Relaxed structures: Ni3Ga4 with Au on 12 of 24 Ni sites and Zn on 16 of 32 Ga sites

The cell and atoms relaxed within their starting symmetry. The learned potential PET-MAD chose the sites of any additives.

The crystal (Au12Ga16Ni12Zn16), relaxed in r2SCAN:
56
Lattice="10.2705 -0.0874 0.1543 -3.506 9.6461 -0.1339 -3.2561 -4.8508 8.4344" pbc="T T T"
Au 2.476 7.171 -0.008
Ni -2.513 7.262 -0.04
Ni 4.137 2.314 0.136
Zn 3.451 4.707 0.122
Ga 0.143 -0.084 0.214
Zn 1.69 2.459 0.221
Ga 5.109 3.746 1.925
Ga 3.169 1.114 1.986
Ga 6.636 5.922 2.002
Au -0.846 5.973 2.032
Ni 5.915 8.216 2.037
Zn 1.756 -1.066 2.051
Au 5.929 1.115 2.142
Au -2.562 3.606 2.093
Ga 1.728 5.935 2.125
Ni 4.139 6.019 2.146
Ga 0.205 3.364 2.169
Ni 2.708 3.592 2.23
Zn -1.581 1.079 2.336
Ga 6.974 -1.299 2.471
Zn -0.042 0.091 3.966
Zn 1.675 2.419 4.136
Ni 0.885 4.771 4.053
Au -2.651 7.218 4.052
Ga 3.41 4.78 4.211
Zn 0.054 7.11 4.249
Zn 8.531 -2.422 4.285
Au 2.741 -0.083 4.291
Zn -3.274 2.402 4.261
Au 4.338 2.382 4.276
Ni -0.801 2.509 4.281
Ni 2.554 7.025 4.25
Ga 5.463 -0.223 4.361
Zn -1.705 4.79 4.381
Ga -1.852 1.093 6.055
Zn -3.32 -1.047 6.223
Ga -5.012 3.582 6.249
Ga 0.018 3.77 6.153
Ga 1.483 5.986 6.155
Ni 4.496 -1.238 6.307
Au 0.899 1.195 6.27
Ga -3.1 5.873 6.299
Au -0.71 -1.264 6.395
Ni 5.942 1.198 6.367
Ni -2.472 3.439 6.371
Au 4.31 5.902 6.358
Zn 1.982 -1.386 6.567
Ga 3.519 1.034 6.688
Ni -4.222 4.785 8.168
Zn 3.396 -2.388 8.304
Ga -3.371 2.404 8.34
Zn 1.786 -4.835 8.414
Zn 5.238 -0.061 8.372
Au 1.033 4.668 8.411
Au 6.099 -2.499 8.541
Zn 1.984 2.139 8.451
